Relaxed structures: F-43m InAs(110) on F-43m SiGe(110)

3 cells of InAs(110) on 4 of SiGe(110), with [1-1-2] along [1-10]; the film is strained by +4.9% and +4.9% in the plane and −3.1% along its normal. The learned potential PET-MAD placed the film on the substrate, for up to three pairs of terminations. DFT then relaxed up to 6 Å on each side of the interface, with the rest of the substrate held and the rest of the film rigid, and the same atoms of each slab alone.

The interface (33 As, 48 Ge, 8 H, 33 In and 48 Si atoms), relaxed in r2SCAN+rVV10:
170
Lattice="7.8213 0 0 0 11.061 0 0 0 60.48" pbc="T T F"
H 1.962 3.64 7.324
H 5.872 3.64 7.324
H 1.962 9.171 7.324
H 5.872 9.171 7.324
H 0.014 0.519 7.354
H 3.924 0.519 7.354
H 0.014 6.05 7.354
H 3.924 6.05 7.354
Si 0.007 1.399 8.561
Si 3.918 1.399 8.561
Ge 1.963 2.748 8.577
Ge 5.874 2.748 8.577
Si 0.007 6.929 8.561
Si 3.918 6.929 8.561
Ge 1.963 8.278 8.577
Ge 5.874 8.278 8.577
Ge 0.007 0.002 10.496
Ge 3.918 0.002 10.496
Si 1.961 4.153 10.496
Si 5.872 4.153 10.496
Ge 0.007 5.533 10.496
Ge 3.918 5.533 10.496
Si 1.961 9.684 10.496
Si 5.872 9.684 10.496
Si 0.003 1.384 12.449
Si 3.913 1.384 12.449
Si 0.003 6.914 12.449
Si 3.913 6.914 12.449
Ge 1.959 2.766 12.451
Ge 5.87 2.766 12.451
Ge 1.959 8.297 12.451
Ge 5.87 8.297 12.451
Ge 0 0 14.405
Ge 3.911 0 14.405
Si 1.955 4.148 14.405
Si 5.866 4.148 14.405
Ge 0 5.53 14.405
Ge 3.911 5.53 14.405
Si 1.955 9.678 14.405
Si 5.866 9.678 14.405
Si 0 1.383 16.36
Si 3.911 1.383 16.36
Ge 1.955 2.765 16.36
Ge 5.866 2.765 16.36
Si 0 6.913 16.36
Si 3.911 6.913 16.36
Ge 1.955 8.296 16.36
Ge 5.866 8.296 16.36
Ge 0 0 18.316
Ge 3.911 0 18.316
Si 1.955 4.148 18.316
Si 5.866 4.148 18.316
Ge 0 5.53 18.316
Ge 3.911 5.53 18.316
Si 1.955 9.678 18.316
Si 5.866 9.678 18.316
Si 0 1.383 20.271
Si 3.911 1.383 20.271
Ge 1.955 2.765 20.271
Ge 5.866 2.765 20.271
Si 0 6.913 20.271
Si 3.911 6.913 20.271
Ge 1.955 8.296 20.271
Ge 5.866 8.296 20.271
Ge 0 0 22.226
Ge 3.911 0 22.226
Si 1.955 4.148 22.226
Si 5.866 4.148 22.226
Ge 0 5.53 22.226
Ge 3.911 5.53 22.226
Si 1.955 9.678 22.226
Si 5.866 9.678 22.226
Si 0 1.383 24.182
Si 3.911 1.383 24.182
Ge 1.955 2.765 24.182
Ge 5.866 2.765 24.182
Si 0 6.913 24.182
Si 3.911 6.913 24.182
Ge 1.955 8.296 24.182
Ge 5.866 8.296 24.182
Ge 0.032 5.475 26.112
Ge 3.921 5.455 26.098
Si 1.908 9.744 26.114
Si 5.86 9.733 26.088
Ge 3.89 0.034 26.157
Ge 7.787 0.09 26.206
Si 1.97 4.083 26.154
Si 5.893 4.099 26.186
Si 3.881 6.979 27.909
Ge 5.894 8.232 27.897
Si 7.809 6.853 28.033
Ge 1.932 8.297 27.99
Si 3.94 1.332 28.187
Ge 1.976 2.757 28.171
Si 0.007 1.405 28.284
Ge 5.809 2.82 28.262
Si 6.056 9.399 29.912
Si 1.757 4.352 29.964
Ge 3.597 5.892 29.984
Si 5.579 4.42 30.147
Ge 7.599 5.703 30.146
Si 2.273 9.47 30.053
Ge 0.207 10.774 30.053
Ge 4.17 10.903 30.067
As 2.495 7.655 31.651
In 7.193 7.836 31.76
In 5.138 0.746 32.326
As 5.164 3.408 32.271
In 2.501 3.621 32.275
As 7.593 10.798 32.457
In 3.786 8.264 33.998
As 6.31 7.245 34.19
In 1.196 0.859 34.329
In 6.417 4.583 34.284
As 3.7 10.948 34.348
As 1.111 3.548 34.446
As 2.483 7.304 36.199
As 5.068 3.548 36.324
In 7.721 8.193 36.276
In 5.13 0.824 36.351
In 2.57 4.603 36.387
As 7.648 10.907 36.356
In 1.2 0.842 38.398
As 1.146 3.57 38.398
In 6.414 4.529 38.398
As 6.361 7.257 38.398
In 3.807 8.216 38.398
As 3.753 10.944 38.398
In 5.111 0.842 40.483
As 5.057 3.57 40.483
In 2.504 4.529 40.483
As 2.45 7.257 40.483
In 7.718 8.216 40.483
As 7.664 10.944 40.483
In 1.2 0.842 42.568
As 1.146 3.57 42.567
In 6.414 4.529 42.568
As 6.361 7.257 42.567
In 3.807 8.216 42.568
As 3.753 10.944 42.567
In 5.111 0.842 44.652
As 5.057 3.57 44.652
In 2.504 4.529 44.652
As 2.45 7.257 44.652
In 7.718 8.216 44.652
As 7.664 10.944 44.652
In 1.2 0.842 46.737
As 1.146 3.57 46.737
In 6.414 4.529 46.737
As 6.361 7.257 46.737
In 3.807 8.216 46.737
As 3.753 10.944 46.737
In 5.119 0.847 48.794
As 5.081 3.587 48.842
In 2.512 4.534 48.794
As 2.474 7.274 48.842
In 7.726 8.221 48.794
As 7.688 10.961 48.842
As 1.122 3.562 50.903
As 6.337 7.249 50.903
As 3.729 10.936 50.903
In 1.196 0.846 50.981
In 6.41 4.533 50.981
In 3.803 8.22 50.981
In 5.456 1.106 52.468
In 2.849 4.793 52.468
In 0.242 8.48 52.468
As 5.168 3.668 53.172
As 2.561 7.355 53.172
As 7.776 11.042 53.172

The strained slab of F-43m InAs(110) alone (33 As and 33 In atoms), relaxed in r2SCAN+rVV10:
66
Lattice="7.8213 0 0 0 11.061 0 0 0 34.56" pbc="T T F"
As 5.181 3.622 6.666
As 2.574 7.309 6.667
As 7.788 10.996 6.667
In 5.478 1.067 7.375
In 2.871 4.753 7.375
In 0.264 8.44 7.375
In 1.194 0.808 8.86
As 1.132 3.529 8.937
In 6.409 4.495 8.86
As 6.346 7.216 8.937
In 3.801 8.182 8.86
As 3.739 10.903 8.937
In 5.112 0.818 11.043
As 5.076 3.556 11.005
In 2.505 4.504 11.043
As 2.469 7.243 11.005
In 7.719 8.191 11.043
As 7.683 10.93 11.005
In 1.19 0.818 13.11
As 1.136 3.546 13.11
In 6.404 4.505 13.11
As 6.35 7.233 13.11
In 3.797 8.192 13.11
As 3.743 10.92 13.11
In 5.1 0.818 15.195
As 5.046 3.546 15.194
In 2.493 4.505 15.195
As 2.439 7.233 15.194
In 7.707 8.192 15.195
As 7.653 10.92 15.194
In 1.19 0.818 17.279
As 1.136 3.546 17.279
In 6.404 4.505 17.279
As 6.35 7.233 17.279
In 3.797 8.192 17.279
As 3.743 10.92 17.279
In 5.1 0.818 19.364
As 5.046 3.546 19.364
In 2.493 4.505 19.364
As 2.439 7.233 19.364
In 7.707 8.192 19.364
As 7.653 10.92 19.364
In 1.19 0.818 21.449
As 1.136 3.546 21.448
In 6.404 4.505 21.449
As 6.35 7.233 21.448
In 3.797 8.192 21.449
As 3.743 10.92 21.448
In 5.109 0.823 23.505
In 2.502 4.51 23.505
In 7.716 8.197 23.505
As 5.071 3.563 23.554
As 2.463 7.25 23.554
As 7.678 10.937 23.554
As 1.112 3.538 25.614
As 6.326 7.225 25.614
As 3.719 10.912 25.614
In 1.186 0.822 25.692
In 6.4 4.509 25.692
In 3.793 8.196 25.692
In 5.446 1.082 27.179
In 2.839 4.769 27.179
In 0.232 8.456 27.179
As 5.158 3.644 27.883
As 2.551 7.331 27.883
As 7.765 11.018 27.883
